Relaxed structures: I4/mmm NbPd3(101) on Im-3m W(111)

4 cells of NbPd3(101) on 4 of W(111), with [010] along [1-21]; the film is strained by +0.4% and −0.7% in the plane and +0.4% along its normal. The learned potential PET-MAD placed the film on the substrate, for up to three pairs of terminations. DFT then relaxed up to 6 Å on each side of the interface, with the rest of the substrate held and the rest of the film rigid, and the same atoms of each slab alone.

The interface (16 Nb, 48 Pd and 52 W atoms), relaxed in r2SCAN+rVV10:
116
Lattice="0 7.7376 0 -8.9346 0 0 0 0 38.4" pbc="T T F"
W -6.696 3.865 6.757
W -2.229 3.865 6.757
W -8.93 7.734 6.757
W -4.463 7.734 6.757
W -6.694 1.286 7.487
W -2.227 1.286 7.487
W -8.928 5.154 7.487
W -4.461 5.154 7.487
W -8.93 2.573 8.275
W -4.463 2.573 8.275
W -6.697 6.442 8.275
W -2.229 6.442 8.275
W -6.697 3.867 9.245
W -2.23 3.867 9.245
W -8.931 7.735 9.245
W -4.463 7.735 9.245
W -6.698 1.288 10.161
W -2.231 1.288 10.161
W -8.932 5.157 10.161
W -4.464 5.157 10.161
W -8.933 2.579 11.071
W -4.465 2.579 11.071
W -6.699 6.447 11.071
W -2.232 6.447 11.071
W -4.467 0 11.993
W 0 0 11.993
W -6.701 3.869 11.993
W -2.234 3.869 11.993
W -6.695 1.294 12.914
W -2.24 1.288 12.92
W -4.462 5.157 12.924
W -0.005 5.155 12.921
W -4.461 2.577 13.809
W -0.007 2.579 13.787
W -6.694 6.442 13.789
W -2.242 6.434 13.821
W -6.69 3.872 14.732
W -4.464 7.734 14.744
W -0.007 7.729 14.681
W -2.248 3.86 14.754
W -6.691 1.308 15.614
W -2.25 1.265 15.642
W -0.009 5.134 15.639
W -4.455 5.136 15.672
W -0.015 2.585 16.476
W -6.692 6.444 16.489
W -4.457 2.577 16.596
W -2.253 6.393 16.612
W -8.919 7.73 17.278
W -2.231 3.819 17.531
W -6.685 3.917 17.453
W -4.502 7.702 17.463
Nb -6.761 1.379 18.384
Nb -2.239 0.986 18.475
Nb -4.355 5.14 18.633
Nb -0.064 5.365 18.55
Pd -8.884 2.877 19.025
Pd -6.631 6.437 19.09
Pd -4.425 2.393 19.283
Pd -0.042 0.273 19.852
Pd -2.078 5.957 20.084
Pd -6.543 3.997 20.275
Pd -2.001 2.457 20.604
Pd -6.286 0.599 20.778
Pd -3.679 0.306 21.099
Pd -3.916 4.291 21.255
Pd -8.327 6.022 21.346
Pd -8.327 2.288 21.529
Nb -5.654 6.091 22.058
Nb -1.23 0.331 22.219
Nb -1.174 4.304 22.16
Nb -5.597 2.433 22.28
Pd -2.987 6.169 23.003
Pd -7.516 0.306 23.143
Pd -3.016 2.295 23.087
Pd -7.423 4.243 23.097
Pd -4.804 0.327 23.864
Pd -0.339 2.303 24.002
Pd -4.762 4.28 23.98
Pd -0.342 6.137 23.974
Pd -2.134 0.359 24.824
Pd -6.601 2.293 24.824
Pd -2.134 4.228 24.824
Pd -6.601 6.162 24.824
Nb -8.404 0.36 25.701
Nb -3.937 2.295 25.701
Nb -8.404 4.229 25.701
Nb -3.937 6.163 25.701
Pd -5.741 0.359 26.58
Pd -1.274 2.293 26.58
Pd -5.741 4.228 26.58
Pd -1.274 6.162 26.58
Pd -3.086 0.36 27.431
Pd -7.553 2.294 27.431
Pd -3.086 4.229 27.431
Pd -7.553 6.163 27.431
Pd -0.413 0.36 28.281
Pd -4.88 2.294 28.281
Pd -0.413 4.229 28.281
Pd -4.88 6.163 28.281
Nb -6.692 0.36 29.285
Nb -2.225 2.295 29.285
Nb -6.692 4.229 29.285
Nb -2.225 6.164 29.285
Pd -4.05 0.36 30.019
Pd -8.517 2.294 30.019
Pd -4.05 4.229 30.019
Pd -8.517 6.163 30.019
Pd -1.374 0.362 30.924
Pd -5.842 2.297 30.924
Pd -1.374 4.231 30.924
Pd -5.842 6.165 30.924
Pd -7.629 0.361 31.668
Pd -3.162 2.295 31.668
Pd -7.629 4.23 31.668
Pd -3.162 6.164 31.668

The strained slab of I4/mmm NbPd3(101) alone (16 Nb and 48 Pd atoms), relaxed in r2SCAN+rVV10:
64
Lattice="0 7.7376 0 -8.9346 0 0 0 0 26.88" pbc="T T F"
Pd -0.95 2.31 6.517
Pd -7.427 6.128 7.319
Nb -7.481 2.258 7.601
Nb -2.939 0.328 7.655
Nb -0.243 4.32 8.043
Pd -0.311 0.279 8.207
Pd -4.719 2.221 8.223
Nb -4.846 6.144 8.213
Pd -6.479 0.299 9.008
Pd -2.019 2.417 9.033
Pd -6.501 4.202 9.003
Pd -2.079 6.017 9.001
Pd -3.903 4.235 9.944
Pd -3.853 0.342 10.042
Pd -8.357 2.298 9.993
Pd -8.382 6.107 9.981
Nb -1.214 0.35 10.797
Nb -5.677 2.288 10.82
Nb -1.222 4.202 10.928
Nb -5.652 6.157 10.892
Pd -7.482 0.349 11.701
Pd -3.008 2.277 11.72
Pd -7.484 4.211 11.736
Pd -3.014 6.15 11.736
Pd -4.826 0.352 12.627
Pd -0.362 2.265 12.61
Pd -4.81 4.198 12.597
Pd -0.337 6.167 12.594
Pd -2.164 0.346 13.478
Pd -6.631 2.281 13.478
Pd -2.164 4.215 13.478
Pd -6.631 6.15 13.478
Nb -8.434 0.347 14.356
Nb -3.967 2.282 14.356
Nb -8.434 4.216 14.356
Nb -3.967 6.151 14.356
Pd -5.771 0.346 15.235
Pd -1.303 2.28 15.235
Pd -5.771 4.215 15.235
Pd -1.303 6.149 15.235
Pd -3.116 0.347 16.085
Pd -7.583 2.282 16.085
Pd -3.116 4.216 16.085
Pd -7.583 6.15 16.085
Pd -0.443 0.347 16.936
Pd -4.91 2.281 16.936
Pd -0.443 4.216 16.936
Pd -4.91 6.15 16.936
Nb -6.722 0.348 17.94
Nb -2.255 2.282 17.94
Nb -6.722 4.216 17.94
Nb -2.255 6.151 17.94
Pd -4.08 0.347 18.673
Pd -8.547 2.281 18.673
Pd -4.08 4.216 18.673
Pd -8.547 6.15 18.673
Pd -1.404 0.349 19.578
Pd -5.871 2.284 19.578
Pd -1.404 4.218 19.578
Pd -5.871 6.153 19.578
Pd -7.659 0.348 20.323
Pd -3.192 2.282 20.323
Pd -7.659 4.217 20.323
Pd -3.192 6.151 20.323

The interface (16 Nb, 48 Pd and 52 W atoms), relaxed in r2SCAN+rVV10:
116
Lattice="0 7.7376 0 -8.9346 0 0 0 0 38.4" pbc="T T F"
W -6.696 3.865 6.751
W -2.229 3.865 6.751
W -8.93 7.734 6.751
W -4.463 7.734 6.751
W -6.694 1.286 7.481
W -2.227 1.286 7.481
W -8.928 5.154 7.481
W -4.461 5.154 7.481
W -8.93 2.573 8.269
W -4.463 2.573 8.269
W -6.697 6.442 8.269
W -2.229 6.442 8.269
W -6.697 3.867 9.239
W -2.23 3.867 9.239
W -8.931 7.735 9.239
W -4.463 7.735 9.239
W -6.698 1.288 10.155
W -2.231 1.288 10.155
W -8.932 5.157 10.155
W -4.464 5.157 10.155
W -8.933 2.579 11.065
W -4.465 2.579 11.065
W -6.699 6.447 11.065
W -2.232 6.447 11.065
W -4.467 0 11.987
W 0 0 11.987
W -6.701 3.869 11.987
W -2.234 3.869 11.987
W -6.705 1.299 12.891
W -2.229 1.295 12.916
W -0.01 5.149 12.918
W -4.458 5.154 12.899
W -4.457 2.588 13.816
W -0.01 2.575 13.83
W -6.712 6.439 13.76
W -2.229 6.448 13.831
W -4.464 0.016 14.698
W -0.015 7.723 14.728
W -6.715 3.864 14.752
W -2.219 3.871 14.774
W -6.715 1.29 15.556
W -4.467 5.173 15.565
W -2.224 1.294 15.67
W -0.017 5.133 15.671
W -6.72 6.439 16.422
W -8.918 2.559 16.642
W -4.443 2.616 16.551
W -2.258 6.434 16.63
W -4.536 0.031 17.264
W -8.919 7.69 17.355
W -2.155 3.805 17.499
W -6.697 4.042 17.504
Pd -6.635 1.603 18.167
Pd -4.348 5.122 18.198
Pd -2.285 1.117 18.446
Nb -8.926 5.069 18.557
Pd -6.701 6.785 18.933
Nb -4.371 2.741 19.45
Nb -8.666 1.115 19.727
Nb -4.006 7.043 19.795
Pd -1.457 3.131 20.085
Pd -1.407 6.828 20.161
Pd -6.002 4.722 20.316
Pd -5.953 0.992 20.613
Pd -3.329 4.838 21.097
Pd -7.809 3.014 21.248
Pd -3.171 1.2 21.287
Pd -7.797 6.741 21.334
Pd -0.736 4.903 22.081
Pd -0.669 1.015 22.182
Pd -5.122 2.979 22.184
Pd -5.138 6.757 22.187
Nb -6.986 1.02 23.046
Nb -2.453 3.031 23.026
Nb -6.948 4.879 23.029
Nb -2.467 6.789 22.98
Pd -4.279 1.012 23.875
Pd -8.761 2.976 23.888
Pd -4.269 4.886 23.896
Pd -8.777 6.813 23.908
Pd -1.629 1.023 24.768
Pd -6.097 2.958 24.768
Pd -1.629 4.892 24.768
Pd -6.097 6.826 24.768
Pd -7.904 1.023 25.648
Pd -3.437 2.958 25.648
Pd -7.904 4.892 25.648
Pd -3.437 6.826 25.648
Nb -5.24 1.024 26.526
Nb -0.772 2.959 26.526
Nb -5.24 4.893 26.526
Nb -0.772 6.827 26.526
Pd -2.592 1.024 27.398
Pd -7.06 2.958 27.398
Pd -2.592 4.892 27.398
Pd -7.06 6.827 27.398
Pd -8.861 1.024 28.246
Pd -4.393 2.958 28.246
Pd -8.861 4.892 28.246
Pd -4.393 6.827 28.246
Pd -6.186 1.024 29.101
Pd -1.719 2.959 29.101
Pd -6.186 4.893 29.101
Pd -1.719 6.828 29.101
Nb -3.54 1.026 30.068
Nb -8.007 2.96 30.068
Nb -3.54 4.894 30.068
Nb -8.007 6.829 30.068
Pd -0.853 1.024 30.836
Pd -5.321 2.958 30.836
Pd -0.853 4.892 30.836
Pd -5.321 6.827 30.836
Pd -7.176 1.023 31.696
Pd -2.709 2.958 31.696
Pd -7.176 4.892 31.696
Pd -2.709 6.826 31.696

The strained slab of I4/mmm NbPd3(101) alone (16 Nb and 48 Pd atoms), relaxed in r2SCAN+rVV10:
64
Lattice="0 7.7376 0 -8.9346 0 0 0 0 26.88" pbc="T T F"
Pd -2.517 1.037 6.948
Pd -6.985 2.971 6.948
Pd -2.517 4.905 6.948
Pd -6.985 6.84 6.948
Nb -8.68 1.037 7.88
Nb -4.213 2.971 7.88
Nb -8.68 4.905 7.88
Nb -4.213 6.84 7.88
Pd -5.949 1.037 8.546
Pd -1.482 2.971 8.546
Pd -5.949 4.905 8.546
Pd -1.482 6.84 8.546
Pd -3.327 1.037 9.531
Pd -7.795 2.971 9.531
Pd -3.327 4.905 9.531
Pd -7.795 6.84 9.531
Pd -0.686 1.037 10.389
Pd -5.153 2.971 10.389
Pd -0.686 4.905 10.389
Pd -5.153 6.84 10.389
Nb -6.953 1.037 11.289
Nb -2.486 2.971 11.289
Nb -6.953 4.905 11.289
Nb -2.486 6.84 11.289
Pd -4.305 1.037 12.14
Pd -8.772 2.971 12.14
Pd -4.305 4.905 12.14
Pd -8.772 6.84 12.14
Pd -1.65 1.037 13.011
Pd -6.117 2.971 13.011
Pd -1.65 4.905 13.011
Pd -6.117 6.84 13.011
Pd -7.925 1.036 13.891
Pd -3.457 2.971 13.891
Pd -7.925 4.905 13.891
Pd -3.457 6.84 13.891
Nb -5.26 1.038 14.769
Nb -0.793 2.972 14.769
Nb -5.26 4.906 14.769
Nb -0.793 6.841 14.769
Pd -2.613 1.037 15.642
Pd -7.08 2.971 15.642
Pd -2.613 4.906 15.642
Pd -7.08 6.84 15.642
Pd -8.881 1.037 16.489
Pd -4.414 2.971 16.489
Pd -8.881 4.906 16.489
Pd -4.414 6.84 16.489
Pd -6.207 1.038 17.345
Pd -1.739 2.972 17.345
Pd -6.207 4.907 17.345
Pd -1.739 6.841 17.345
Nb -3.56 1.039 18.311
Nb -8.028 2.973 18.311
Nb -3.56 4.908 18.311
Nb -8.028 6.842 18.311
Pd -0.874 1.037 19.079
Pd -5.341 2.971 19.079
Pd -0.874 4.906 19.079
Pd -5.341 6.84 19.079
Pd -7.197 1.037 19.939
Pd -2.729 2.971 19.939
Pd -7.197 4.905 19.939
Pd -2.729 6.84 19.939

The interface (16 Nb, 48 Pd and 52 W atoms), relaxed in r2SCAN+rVV10:
116
Lattice="0 7.7376 0 -8.9346 0 0 0 0 38.4" pbc="T T F"
W -6.696 3.865 6.722
W -2.229 3.865 6.722
W -8.93 7.734 6.722
W -4.463 7.734 6.722
W -6.694 1.286 7.453
W -2.227 1.286 7.453
W -8.928 5.154 7.453
W -4.461 5.154 7.453
W -8.93 2.573 8.24
W -4.463 2.573 8.24
W -6.697 6.442 8.24
W -2.229 6.442 8.24
W -6.697 3.867 9.21
W -2.23 3.867 9.21
W -8.931 7.735 9.21
W -4.463 7.735 9.21
W -6.698 1.288 10.126
W -2.231 1.288 10.126
W -8.932 5.157 10.126
W -4.464 5.157 10.126
W -8.933 2.579 11.036
W -4.465 2.579 11.036
W -6.699 6.447 11.036
W -2.232 6.447 11.036
W -4.467 0 11.959
W 0 0 11.959
W -6.701 3.869 11.959
W -2.234 3.869 11.959
W -6.708 1.299 12.864
W -2.227 1.292 12.886
W -0.008 5.146 12.899
W -4.457 5.152 12.854
W -6.713 6.437 13.722
W -4.463 2.582 13.772
W -0.015 2.586 13.812
W -2.219 6.443 13.799
W -4.452 0.023 14.678
W -0.014 0 14.699
W -6.717 3.856 14.733
W -2.224 3.858 14.761
W -6.721 1.287 15.533
W -4.465 5.17 15.486
W -2.238 1.295 15.629
W -0.025 5.126 15.693
W -6.669 6.463 16.346
W -4.467 2.602 16.535
W -2.241 6.439 16.567
W -0.012 2.531 16.672
W -4.528 0.05 17.315
W -8.904 7.596 17.287
W -2.211 3.852 17.444
W -6.726 4.021 17.363
Pd -4.429 5.119 18.07
Pd -6.58 1.644 18.194
Pd -2.242 1.081 18.376
Pd -8.903 4.786 18.903
Pd -6.743 6.701 18.858
Pd -4.285 2.788 19.342
Pd -8.721 1.021 19.589
Pd -4.024 6.98 19.701
Nb -1.533 2.987 20.132
Nb -1.436 6.777 20.149
Nb -6.014 4.735 20.284
Nb -5.904 0.943 20.515
Pd -7.801 3.003 21.07
Pd -3.345 4.794 21.067
Pd -3.238 1.106 21.238
Pd -7.838 6.785 21.268
Pd -0.675 4.857 21.933
Pd -0.654 1.028 22.121
Pd -5.118 2.95 22.092
Pd -5.126 6.73 22.134
Pd -2.462 2.991 22.948
Pd -6.983 4.845 22.946
Pd -2.456 6.78 22.874
Pd -6.963 1.031 22.952
Nb -4.264 1.001 23.796
Nb -8.763 2.966 23.776
Nb -4.267 4.869 23.806
Nb -8.78 6.804 23.805
Pd -1.631 1.011 24.684
Pd -6.099 2.946 24.684
Pd -1.631 4.88 24.684
Pd -6.099 6.814 24.684
Pd -7.905 1.012 25.564
Pd -3.437 2.946 25.564
Pd -7.905 4.88 25.564
Pd -3.437 6.815 25.564
Pd -5.245 1.012 26.444
Pd -0.778 2.946 26.444
Pd -5.245 4.88 26.444
Pd -0.778 6.815 26.444
Nb -2.592 1.011 27.27
Nb -7.06 2.946 27.27
Nb -2.592 4.88 27.27
Nb -7.06 6.815 27.27
Pd -8.855 1.011 28.184
Pd -4.388 2.946 28.184
Pd -8.855 4.88 28.184
Pd -4.388 6.814 28.184
Pd -6.213 1.011 29.046
Pd -1.745 2.946 29.046
Pd -6.213 4.88 29.046
Pd -1.745 6.815 29.046
Pd -3.582 1.011 30.031
Pd -8.05 2.945 30.031
Pd -3.582 4.879 30.031
Pd -8.05 6.814 30.031
Nb -0.912 1.012 30.672
Nb -5.38 2.946 30.672
Nb -0.912 4.881 30.672
Nb -5.38 6.815 30.672
Pd -6.994 1.008 31.642
Pd -2.526 2.942 31.642
Pd -6.994 4.877 31.642
Pd -2.526 6.811 31.642

The strained slab of I4/mmm NbPd3(101) alone (16 Nb and 48 Pd atoms), relaxed in r2SCAN+rVV10:
64
Lattice="0 7.7376 0 -8.9346 0 0 0 0 26.88" pbc="T T F"
Pd -2.354 0.841 6.939
Pd -6.821 2.775 6.939
Pd -2.354 4.71 6.939
Pd -6.821 6.644 6.939
Pd -8.694 0.841 7.793
Pd -4.227 2.775 7.793
Pd -8.694 4.71 7.793
Pd -4.226 6.644 7.793
Nb -6.005 0.841 8.563
Nb -1.538 2.775 8.563
Nb -6.005 4.71 8.563
Nb -1.538 6.644 8.563
Pd -3.328 0.841 9.515
Pd -7.796 2.775 9.515
Pd -3.328 4.709 9.515
Pd -7.795 6.644 9.515
Pd -0.652 0.841 10.381
Pd -5.12 2.775 10.381
Pd -0.652 4.71 10.381
Pd -5.119 6.644 10.381
Pd -6.93 0.841 11.228
Pd -2.463 2.775 11.228
Pd -6.93 4.709 11.228
Pd -2.463 6.644 11.228
Nb -4.283 0.841 12.095
Nb -8.75 2.775 12.095
Nb -4.283 4.71 12.095
Nb -8.75 6.644 12.095
Pd -1.625 0.841 12.982
Pd -6.092 2.775 12.982
Pd -1.625 4.709 12.982
Pd -6.092 6.644 12.982
Pd -7.898 0.841 13.862
Pd -3.431 2.775 13.862
Pd -7.898 4.71 13.862
Pd -3.431 6.644 13.862
Pd -5.238 0.841 14.742
Pd -0.771 2.775 14.742
Pd -5.238 4.71 14.742
Pd -0.771 6.644 14.742
Nb -2.586 0.841 15.569
Nb -7.053 2.775 15.569
Nb -2.586 4.71 15.569
Nb -7.053 6.644 15.569
Pd -8.849 0.841 16.482
Pd -4.381 2.775 16.482
Pd -8.849 4.709 16.482
Pd -4.381 6.644 16.482
Pd -6.206 0.841 17.344
Pd -1.739 2.775 17.344
Pd -6.206 4.71 17.344
Pd -1.739 6.644 17.344
Pd -3.576 0.84 18.33
Pd -8.043 2.774 18.33
Pd -3.576 4.709 18.33
Pd -8.043 6.643 18.33
Nb -0.906 0.841 18.97
Nb -5.373 2.776 18.97
Nb -0.906 4.71 18.97
Nb -5.373 6.644 18.97
Pd -6.987 0.837 19.941
Pd -2.52 2.772 19.941
Pd -6.987 4.706 19.941
Pd -2.52 6.641 19.941
